Relaxed crystal structures

Y12Nb3MoO27N (P1), relaxed in HSE06:
{"group": "P1", "cell": {"a": 7.512, "b": 10.467, "c": 7.417, "alpha": 90.12, "beta": 90.05, "gamma": 89.87}, "sites": [["Y", "1a", 0.0422, 0, 0], ["Y", "1a", 0.9619, 0.0009, 0.5034], ["Y", "1a", 0.5341, 0.4968, -0.0056], ["Y", "1a", 0.4661, 0.4973, 0.5073], ["Y", "1a", 0.2385, 0.2701, 0.7556], ["Y", "1a", 0.7657, 0.7267, 0.2632], ["Y", "1a", 0.7633, 0.2716, 0.7377], ["Y", "1a", 0.233, 0.7296, 0.2426], ["Y", "1a", 0.7349, 0.762, 0.754], ["Y", "1a", 0.2677, 0.2331, 0.26], ["Y", "1a", 0.264, 0.7643, 0.7419], ["Y", "1a", 0.7333, 0.2336, 0.2437], ["Mo", "1a", 0.5017, -0.0022, -0.0148], ["Nb", "1a", 0.4965, 0.0004, 0.4847], ["Nb", "1a", 0.0021, 0.4979, 0.0016], ["Nb", "1a", 0.9995, 0.4978, 0.4999], ["O", "1a", 0.0005, 0.1268, 0.2484], ["O", "1a", -0.0026, 0.8696, 0.7536], ["O", "1a", 0.4987, 0.6305, 0.2512], ["N", "1a", 0.5002, 0.3709, 0.7501], ["O", "1a", 0, 0.5673, 0.2512], ["O", "1a", -0.0006, 0.4346, 0.75], ["O", "1a", 0.498, 0.0657, 0.2436], ["O", "1a", 0.5015, 0.9367, 0.7524], ["O", "1a", -0.0038, 0.8582, 0.2452], ["O", "1a", -0.0006, 0.1358, 0.7563], ["O", "1a", 0.5, 0.3575, 0.2507], ["O", "1a", 0.4988, 0.6462, 0.7513], ["O", "1a", 0.1724, 0.368, 0.0455], ["O", "1a", 0.8175, 0.6252, 0.5414], ["O", "1a", 0.8276, 0.3687, 0.454], ["O", "1a", 0.1781, 0.6267, 0.9594], ["O", "1a", 0.6533, 0.8744, 0.0581], ["O", "1a", 0.3199, 0.1237, 0.5406], ["O", "1a", 0.3234, 0.8694, 0.4603], ["O", "1a", 0.6687, 0.1194, 0.953], ["O", "1a", 0.2017, 0.3753, 0.4744], ["O", "1a", 0.7957, 0.6242, 0.9781], ["O", "1a", 0.798, 0.3747, 0.0257], ["O", "1a", 0.2016, 0.6222, 0.5256], ["O", "1a", 0.7032, 0.8758, 0.4802], ["O", "1a", 0.3053, 0.1172, 0.9756], ["O", "1a", 0.2983, 0.8792, 0.0238], ["O", "1a", 0.7046, 0.1212, 0.5206]]}

Y12AuNb3O28 (P2), relaxed in HSE06:
{"group": "P2", "cell": {"a": 7.394, "b": 7.492, "c": 10.458, "beta": 90.1}, "sites": [["Y", "1a", 0, 0, 0], ["Y", "1b", 0, 0.4739, 0.5], ["Y", "1c", 0.5, 0.0471, 0], ["Y", "1d", 0.5, 0.547, 0.5], ["Y", "2e", 0.2423, 0.2781, 0.7672], ["Y", "2e", 0.2435, 0.7776, 0.2678], ["Y", "2e", 0.2564, 0.2447, 0.266], ["Y", "2e", 0.2571, 0.7436, 0.7678], ["Au", "1a", 0, 0.5119, 0], ["Nb", "1b", 0, 0.0081, 0.5], ["Nb", "1c", 0.5, 0.5129, 0], ["Nb", "1d", 0.5, 0.0143, 0.5], ["O", "2e", 0.0228, 0.2163, 0.623], ["O", "2e", 0.0239, 0.7142, 0.1229], ["O", "2e", 0.0316, 0.3117, 0.1227], ["O", "2e", 0.0421, 0.8343, 0.6295], ["O", "2e", 0.2454, 0.5109, 0.93], ["O", "2e", 0.2494, 0.5104, 0.3702], ["O", "2e", 0.2496, 0.0106, 0.4327], ["O", "2e", 0.25, 0.5111, 0.6386], ["O", "2e", 0.2523, 0.01, 0.1402], ["O", "2e", 0.2526, 0.0102, 0.8707], ["O", "2e", 0.458, 0.685, 0.1287], ["O", "2e", 0.4594, 0.189, 0.6282], ["O", "2e", 0.4769, 0.307, 0.1226], ["O", "2e", 0.4772, 0.8054, 0.623]]}

Y12AgNb3O28 (P2), relaxed in HSE06:
{"group": "P2", "cell": {"a": 7.394, "b": 7.484, "c": 10.452, "beta": 90}, "sites": [["Y", "1a", 0, 0, 0], ["Y", "1b", 0, 0.4753, 0.5], ["Y", "1c", 0.5, 0.0472, 0], ["Y", "1d", 0.5, 0.5474, 0.5], ["Y", "2e", 0.2416, 0.2794, 0.7679], ["Y", "2e", 0.2441, 0.7783, 0.268], ["Y", "2e", 0.2575, 0.2457, 0.2665], ["Y", "2e", 0.2564, 0.7438, 0.7685], ["Ag", "1a", 0, 0.5126, 0], ["Nb", "1b", 0, 0.0089, 0.5], ["Nb", "1c", 0.5, 0.5138, 0], ["Nb", "1d", 0.5, 0.0151, 0.5], ["O", "2e", 0.0223, 0.2172, 0.6232], ["O", "2e", 0.0241, 0.7162, 0.123], ["O", "2e", 0.0325, 0.3115, 0.1225], ["O", "2e", 0.0416, 0.8346, 0.6294], ["O", "2e", 0.2458, 0.5114, 0.9297], ["O", "2e", 0.2497, 0.5113, 0.3702], ["O", "2e", 0.2497, 0.0115, 0.4329], ["O", "2e", 0.2498, 0.5119, 0.6385], ["O", "2e", 0.2521, 0.011, 0.1403], ["O", "2e", 0.2528, 0.0109, 0.8708], ["O", "2e", 0.4584, 0.6868, 0.1286], ["O", "2e", 0.4592, 0.1903, 0.6282], ["O", "2e", 0.4774, 0.3077, 0.1227], ["O", "2e", 0.477, 0.8063, 0.6231]]}

Y11AgNb3ReO28 (P1), relaxed in HSE06:
{"group": "P1", "cell": {"a": 7.462, "b": 10.535, "c": 7.449, "alpha": 90, "beta": 89.82, "gamma": 88.93}, "sites": [["Y", "1a", 0.0392, 0, 0], ["Y", "1a", 0.9623, 0.0012, 0.4924], ["Y", "1a", 0.5349, 0.503, -0.0073], ["Y", "1a", 0.4761, 0.4879, 0.486], ["Y", "1a", 0.2283, 0.2676, 0.7496], ["Y", "1a", 0.7766, 0.7265, 0.2599], ["Y", "1a", 0.7561, 0.2683, 0.7329], ["Y", "1a", 0.2389, 0.726, 0.2466], ["Y", "1a", 0.7417, 0.7646, 0.751], ["Y", "1a", 0.2804, 0.2321, 0.2543], ["Y", "1a", 0.2678, 0.7539, 0.7328], ["Ag", "1a", 0.7746, 0.2509, 0.2407], ["Re", "1a", 0.4983, -0.0045, 0.0114], ["Nb", "1a", 0.4975, -0.0062, 0.5175], ["Nb", "1a", 0.005, 0.4959, -0.0049], ["Nb", "1a", 1.001, 0.4979, 0.4964], ["O", "1a", 1.023, 0.1185, 0.2498], ["O", "1a", 0.0045, 0.8725, 0.7527], ["O", "1a", 0.5118, 0.63, 0.2475], ["O", "1a", 0.4861, 0.3678, 0.7486], ["O", "1a", 0.0013, 0.5596, 0.2462], ["O", "1a", 0.0333, 0.443, 0.7438], ["O", "1a", 0.4915, 0.0447, 0.2404], ["O", "1a", 0.4946, 0.923, 0.7577], ["O", "1a", 0.0013, 0.8561, 0.2334], ["O", "1a", -0.0063, 0.1415, 0.7535], ["O", "1a", 0.4968, 0.3662, 0.2347], ["O", "1a", 0.5151, 0.637, 0.7379], ["O", "1a", 0.163, 0.3573, 0.0406], ["O", "1a", 0.8603, 0.6474, 0.5397], ["O", "1a", 0.7883, 0.4011, 0.4944], ["O", "1a", 0.2002, 0.6198, 0.9644], ["O", "1a", 0.6675, 0.8751, 0.045], ["O", "1a", 0.3227, 0.1261, 0.5358], ["O", "1a", 0.3185, 0.8684, 0.4609], ["O", "1a", 0.644, 0.1101, 0.9274], ["O", "1a", 0.1979, 0.3693, 0.4641], ["O", "1a", 0.8067, 0.6314, 0.9764], ["O", "1a", 0.7932, 0.3879, -0.0169], ["O", "1a", 0.2203, 0.6161, 0.5122], ["O", "1a", 0.7045, 0.8747, 0.4694], ["O", "1a", 0.3038, 0.1108, 0.9627], ["O", "1a", 0.3091, 0.8781, 0.0258], ["O", "1a", 0.6942, 0.111, 0.539]]}

Y11AgNb3ReO28 (P1), relaxed in HSE06:
{"group": "P1", "cell": {"a": 7.589, "b": 10.382, "c": 7.447, "alpha": 90.67, "beta": 90, "gamma": 90.06}, "sites": [["Ag", "1a", 0.0021, 0.0004, -0.0029], ["Y", "1a", 0.9607, -0.0008, 0.4977], ["Y", "1a", 0.5401, 0.4994, -0.0013], ["Y", "1a", 0.4622, 0.5001, 0.4999], ["Y", "1a", 0.2296, 0.268, 0.7499], ["Y", "1a", 0.769, 0.7305, 0.2646], ["Y", "1a", 0.7689, 0.2691, 0.7336], ["Y", "1a", 0.2307, 0.7314, 0.2484], ["Y", "1a", 0.7379, 0.7679, 0.7591], ["Y", "1a", 0.2601, 0.2315, 0.2579], ["Y", "1a", 0.2622, 0.7699, 0.7439], ["Y", "1a", 0.7402, 0.2344, 0.2423], ["Re", "1a", 0.4991, 0.0022, 0.0157], ["Nb", "1a", 0.4988, -0.0022, 0.5194], ["Nb", "1a", 0.0033, 0.5, -0.0008], ["Nb", "1a", 0.9976, 0.5013, 0.5001], ["O", "1a", -0.0007, 0.1367, 0.2645], ["O", "1a", 0.0001, 0.8627, 0.7323], ["O", "1a", 0.5, 0.6266, 0.2513], ["O", "1a", 0.4995, 0.3719, 0.7469], ["O", "1a", 0, 0.5625, 0.2503], ["O", "1a", 0.0005, 0.437, 0.748], ["O", "1a", 0.5, 0.0614, 0.2454], ["O", "1a", 0.4986, 0.934, 0.7608], ["O", "1a", 0.001, 0.8472, 0.2772], ["O", "1a", -0.0002, 0.1522, 0.718], ["O", "1a", 0.4992, 0.3558, 0.2457], ["O", "1a", 0.4995, 0.6421, 0.7516], ["O", "1a", 0.1718, 0.3673, 0.0379], ["O", "1a", 0.8215, 0.6278, 0.5425], ["O", "1a", 0.8211, 0.3732, 0.4567], ["O", "1a", 0.1732, 0.6314, 0.9605], ["O", "1a", 0.6685, 0.8799, 0.0497], ["O", "1a", 0.3298, 0.1308, 0.5358], ["O", "1a", 0.3319, 0.8708, 0.4581], ["O", "1a", 0.6656, 0.1175, 0.9442], ["O", "1a", 0.2044, 0.3775, 0.474], ["O", "1a", 0.795, 0.624, 0.98], ["O", "1a", 0.7945, 0.3743, 0.0173], ["O", "1a", 0.2045, 0.6238, 0.5241], ["O", "1a", 0.6996, 0.876, 0.4802], ["O", "1a", 0.3288, 0.1201, 0.9594], ["O", "1a", 0.3295, 0.8779, 0.0358], ["O", "1a", 0.6973, 0.1238, 0.516]]}

Y11AgNb3IO28 (P2), relaxed in HSE06:
{"group": "P2", "cell": {"a": 7.449, "b": 7.59, "c": 10.404, "beta": 90.65}, "sites": [["Ag", "1a", 0, 0, 0], ["Y", "1b", 0, 0.5386, 0.5], ["Y", "1c", 0.5, 0.9596, 0], ["Y", "1d", 0.5, 0.4616, 0.5], ["Y", "2e", 0.2416, 0.7393, 0.2346], ["Y", "2e", 0.2506, 0.2289, 0.7316], ["Y", "2e", 0.2561, 0.259, 0.2325], ["Y", "2e", 0.2654, 0.7665, 0.7312], ["Nb", "1b", 0, 0.002, 0.5], ["Nb", "1c", 0.5, 0.4974, 0], ["Nb", "1d", 0.5, 0.996, 0.5], ["I", "1a", 0, 0.4973, 0], ["O", "2e", 0.0182, 0.794, 0.3754], ["O", "2e", 0.0373, 0.1716, 0.3677], ["O", "2e", 0.0366, 0.3259, 0.8773], ["O", "2e", 0.0435, 0.6684, 0.8783], ["O", "2e", 0.2392, 0.4979, 0.0615], ["O", "2e", 0.248, 0.4985, 0.3576], ["O", "2e", 0.2509, 0.9992, 0.5618], ["O", "2e", 0.2525, 0.4984, 0.6273], ["O", "2e", 0.2699, 0.9992, 0.1388], ["O", "2e", 0.2807, 0.9986, 0.847], ["O", "2e", 0.4597, 0.8193, 0.373], ["O", "2e", 0.4631, 0.3305, 0.8695], ["O", "2e", 0.4756, 0.203, 0.3771], ["O", "2e", 0.4839, 0.6961, 0.8761]]}

Y11AgNb3ReO28 (P1), relaxed in HSE06:
{"group": "P1", "cell": {"a": 6.495, "b": 12.8, "c": 7.439, "alpha": 90.07, "beta": 89.8, "gamma": 70.6}, "sites": [["Y", "1a", 0.03, 0.9804, 0], ["Y", "1a", 0.0555, 0.4639, 0.0013], ["Y", "1a", 0.9836, -0.0076, 0.4928], ["Y", "1a", 0.9621, 0.5056, 0.4934], ["Y", "1a", 0.5126, 0.0043, 0.7529], ["Y", "1a", 0.5029, 0.502, 0.7529], ["Y", "1a", 0.5266, 0.9608, 0.2573], ["Y", "1a", 0.5017, 0.4645, 0.2625], ["Y", "1a", 0.0285, 0.7411, 0.7355], ["Y", "1a", 0.0422, 0.2342, 0.7397], ["Y", "1a", 0.981, 0.2339, 0.2468], ["Ag", "1a", 0.0132, 0.7289, 0.2554], ["Re", "1a", 0.4895, 0.7387, 0.0065], ["Nb", "1a", 0.5164, 0.2305, -0.0005], ["Nb", "1a", 0.5012, 0.7377, 0.513], ["Nb", "1a", 0.5099, 0.2344, 0.4983], ["O", "1a", 0.1513, 0.0485, 0.254], ["O", "1a", 0.1419, 0.5377, 0.2526], ["O", "1a", 0.8726, 0.9276, 0.76], ["O", "1a", 0.8738, 0.4228, 0.7514], ["O", "1a", 0.524, 0.7661, 0.2435], ["O", "1a", 0.5754, 0.2675, 0.2486], ["O", "1a", 0.4409, 0.6955, 0.757], ["O", "1a", 0.4476, 0.2011, 0.7494], ["O", "1a", 0.8756, 0.9217, 0.2355], ["O", "1a", 0.8599, 0.4168, 0.2452], ["O", "1a", 0.1578, 0.053, 0.7396], ["O", "1a", 0.1436, 0.5585, 0.7618], ["O", "1a", 0.5351, 0.5948, 0.0538], ["O", "1a", 0.548, 0.0813, 0.0412], ["O", "1a", 0.7565, 0.7236, 0.9322], ["O", "1a", 0.8284, 0.1945, 0.9638], ["O", "1a", 0.5045, 0.8842, 0.5375], ["O", "1a", 0.4609, 0.3888, 0.5425], ["O", "1a", 0.1859, 0.7972, 0.5011], ["O", "1a", 0.2026, 0.2634, 0.4607], ["O", "1a", 0.4229, 0.8959, 0.9736], ["O", "1a", 0.438, 0.397, 0.974], ["O", "1a", 0.1891, 0.7801, 0.0024], ["O", "1a", 0.1852, 0.2758, 0.0232], ["O", "1a", 0.5691, 0.5757, 0.4696], ["O", "1a", 0.5951, 0.0712, 0.4722], ["O", "1a", 0.8204, 0.689, 0.5411], ["O", "1a", 0.8351, 0.1968, 0.5236]]}
